Relaxed structures from a DFT study of MgO (Fm-3m); in shear on (110) along [1-10]

They can include metastable forms, forms that only their symmetry keeps from distorting, and reference structures, such as a clean host or a free molecule. Many lattices were held, and may come from another functional.

The crystal (MgO), relaxed in r2SCAN with its shear strain held at 1.4% and its other strains free:
{"group": "Fmmm", "cell": {"a": 4.167, "b": 4.195, "c": 4.225}, "sites": [["Mg", "4a", 0, 0, 0], ["O", "4b", 0, 0, 0.5]]}

The crystal (MgO), relaxed in r2SCAN with its shear strain held at 3.5% and its other strains free:
{"group": "C2/m", "cell": {"a": 4.127, "b": 4.193, "c": 2.97, "beta": 133.97}, "sites": [["Mg", "2a", 0, 0, 0], ["O", "2b", 0, 0.5, 0]]}

The crystal (MgO), relaxed in r2SCAN with its shear strain held at 7% and its other strains free:
{"group": "C2/m", "cell": {"a": 4.071, "b": 4.188, "c": 2.979, "beta": 132.9}, "sites": [["Mg", "2a", 0, 0, 0], ["O", "2b", 0, 0.5, 0]]}

The crystal (MgO), relaxed in r2SCAN with its shear strain held at 10.5% and its other strains free:
{"group": "C2/m", "cell": {"a": 4.025, "b": 4.179, "c": 2.994, "beta": 131.8}, "sites": [["Mg", "2a", 0, 0, 0], ["O", "2b", 0, 0.5, 0]]}

The crystal (MgO), relaxed in r2SCAN with its shear strain held at 14% and its other strains free:
{"group": "C2/m", "cell": {"a": 3.988, "b": 4.167, "c": 3.014, "beta": 130.67}, "sites": [["Mg", "2a", 0, 0, 0], ["O", "2b", 0, 0.5, 0]]}

The crystal (MgO), relaxed in r2SCAN with its shear strain held at 17.5% and its other strains free:
{"group": "C2/m", "cell": {"a": 3.961, "b": 4.153, "c": 3.04, "beta": 129.52}, "sites": [["Mg", "2a", 0, 0, 0], ["O", "2b", 0, 0.5, 0]]}

The crystal (MgO), relaxed in r2SCAN with its shear strain held at 21% and its other strains free:
{"group": "C2/m", "cell": {"a": 3.939, "b": 4.14, "c": 3.067, "beta": 128.35}, "sites": [["Mg", "2a", 0, 0, 0], ["O", "2b", 0, 0.5, 0]]}

The crystal (MgO), relaxed in r2SCAN with its shear strain held at 24.5% and its other strains free:
{"group": "C2/m", "cell": {"a": 3.925, "b": 4.125, "c": 3.099, "beta": 127.18}, "sites": [["Mg", "2a", 0, 0, 0], ["O", "2b", 0, 0.5, 0]]}

The crystal (MgO), relaxed in r2SCAN with its shear strain held at 31.5% and its other strains free:
{"group": "C2/m", "cell": {"a": 3.908, "b": 4.096, "c": 3.166, "beta": 124.83}, "sites": [["Mg", "2a", 0, 0, 0], ["O", "2b", 0, 0.5, 0]]}

The crystal (MgO), relaxed in r2SCAN with its shear strain held at 28% and its other strains free:
{"group": "C2/m", "cell": {"a": 3.914, "b": 4.11, "c": 3.131, "beta": 126.0}, "sites": [["Mg", "2a", 0, 0, 0], ["O", "2b", 0, 0.5, 0]]}

The crystal (MgO), relaxed in PBEsol with its shear strain held at 1.4% and its other strains free:
{"group": "Fmmm", "cell": {"a": 4.182, "b": 4.211, "c": 4.241}, "sites": [["Mg", "4a", 0, 0, 0], ["O", "4b", 0, 0, 0.5]]}

The crystal (MgO), relaxed in PBEsol with its shear strain held at 3.5% and its other strains free:
{"group": "C2/m", "cell": {"a": 4.142, "b": 4.209, "c": 2.98, "beta": 133.97}, "sites": [["Mg", "2a", 0, 0, 0], ["O", "2b", 0, 0.5, 0]]}

The crystal (MgO), relaxed in PBEsol with its shear strain held at 7% and its other strains free:
{"group": "C2/m", "cell": {"a": 4.086, "b": 4.203, "c": 2.99, "beta": 132.9}, "sites": [["Mg", "2a", 0, 0, 0], ["O", "2b", 0, 0.5, 0]]}

The crystal (MgO), relaxed in PBEsol with its shear strain held at 10.5% and its other strains free:
{"group": "C2/m", "cell": {"a": 4.04, "b": 4.194, "c": 3.005, "beta": 131.79}, "sites": [["Mg", "2a", 0, 0, 0], ["O", "2b", 0, 0.5, 0]]}

The crystal (MgO), relaxed in PBEsol with its shear strain held at 14% and its other strains free:
{"group": "C2/m", "cell": {"a": 4.003, "b": 4.183, "c": 3.025, "beta": 130.66}, "sites": [["Mg", "2a", 0, 0, 0], ["O", "2b", 0, 0.5, 0]]}

The crystal (MgO), relaxed in PBEsol with its shear strain held at 17.5% and its other strains free:
{"group": "C2/m", "cell": {"a": 3.974, "b": 4.17, "c": 3.049, "beta": 129.5}, "sites": [["Mg", "2a", 0, 0, 0], ["O", "2b", 0, 0.5, 0]]}

The crystal (MgO), relaxed in PBEsol with its shear strain held at 21% and its other strains free:
{"group": "C2/m", "cell": {"a": 3.953, "b": 4.156, "c": 3.077, "beta": 128.33}, "sites": [["Mg", "2a", 0, 0, 0], ["O", "2b", 0, 0.5, 0]]}

The crystal (MgO), relaxed in PBEsol with its shear strain held at 24.5% and its other strains free:
{"group": "C2/m", "cell": {"a": 3.938, "b": 4.141, "c": 3.107, "beta": 127.14}, "sites": [["Mg", "2a", 0, 0, 0], ["O", "2b", 0, 0.5, 0]]}

The crystal (MgO), relaxed in PBEsol with its shear strain held at 31.5% and its other strains free:
{"group": "C2/m", "cell": {"a": 3.921, "b": 4.112, "c": 3.173, "beta": 124.75}, "sites": [["Mg", "2a", 0, 0, 0], ["O", "2b", 0, 0.5, 0]]}

The crystal (MgO), relaxed in PBEsol with its shear strain held at 28% and its other strains free:
{"group": "C2/m", "cell": {"a": 3.926, "b": 4.127, "c": 3.139, "beta": 125.95}, "sites": [["Mg", "2a", 0, 0, 0], ["O", "2b", 0, 0.5, 0]]}

The crystal (MgO), relaxed in RPBE with its shear strain held at 1.4% and its other strains free:
{"group": "Fmmm", "cell": {"a": 4.261, "b": 4.29, "c": 4.321}, "sites": [["Mg", "4a", 0, 0, 0], ["O", "4b", 0, 0, 0.5]]}

The crystal (MgO), relaxed in RPBE with its shear strain held at 3.5% and its other strains free:
{"group": "C2/m", "cell": {"a": 4.221, "b": 4.288, "c": 3.037, "beta": 133.98}, "sites": [["Mg", "2a", 0, 0, 0], ["O", "2b", 0, 0.5, 0]]}

The crystal (MgO), relaxed in RPBE with its shear strain held at 7% and its other strains free:
{"group": "C2/m", "cell": {"a": 4.163, "b": 4.281, "c": 3.047, "beta": 132.92}, "sites": [["Mg", "2a", 0, 0, 0], ["O", "2b", 0, 0.5, 0]]}

The crystal (MgO), relaxed in RPBE with its shear strain held at 10.5% and its other strains free:
{"group": "C2/m", "cell": {"a": 4.116, "b": 4.271, "c": 3.064, "beta": 131.84}, "sites": [["Mg", "2a", 0, 0, 0], ["O", "2b", 0, 0.5, 0]]}

The crystal (MgO), relaxed in RPBE with its shear strain held at 14% and its other strains free:
{"group": "C2/m", "cell": {"a": 4.078, "b": 4.258, "c": 3.086, "beta": 130.74}, "sites": [["Mg", "2a", 0, 0, 0], ["O", "2b", 0, 0.5, 0]]}

The crystal (MgO), relaxed in RPBE with its shear strain held at 17.5% and its other strains free:
{"group": "C2/m", "cell": {"a": 4.049, "b": 4.243, "c": 3.113, "beta": 129.63}, "sites": [["Mg", "2a", 0, 0, 0], ["O", "2b", 0, 0.5, 0]]}

The crystal (MgO), relaxed in RPBE with its shear strain held at 21% and its other strains free:
{"group": "C2/m", "cell": {"a": 4.027, "b": 4.227, "c": 3.145, "beta": 128.51}, "sites": [["Mg", "2a", 0, 0, 0], ["O", "2b", 0, 0.5, 0]]}

The crystal (MgO), relaxed in RPBE with its shear strain held at 28% and its other strains free:
{"group": "C2/m", "cell": {"a": 4.0, "b": 4.194, "c": 3.217, "beta": 126.28}, "sites": [["Mg", "2a", 0, 0, 0], ["O", "2b", 0, 0.5, 0]]}

The crystal (MgO), relaxed in RPBE with its shear strain held at 31.5% and its other strains free:
{"group": "C2/m", "cell": {"a": 3.994, "b": 4.178, "c": 3.257, "beta": 125.19}, "sites": [["Mg", "2a", 0, 0, 0], ["O", "2b", 0, 0.5, 0]]}

The crystal (MgO), relaxed in RPBE with its shear strain held at 24.5% and its other strains free:
{"group": "C2/m", "cell": {"a": 4.011, "b": 4.21, "c": 3.18, "beta": 127.4}, "sites": [["Mg", "2a", 0, 0, 0], ["O", "2b", 0, 0.5, 0]]}
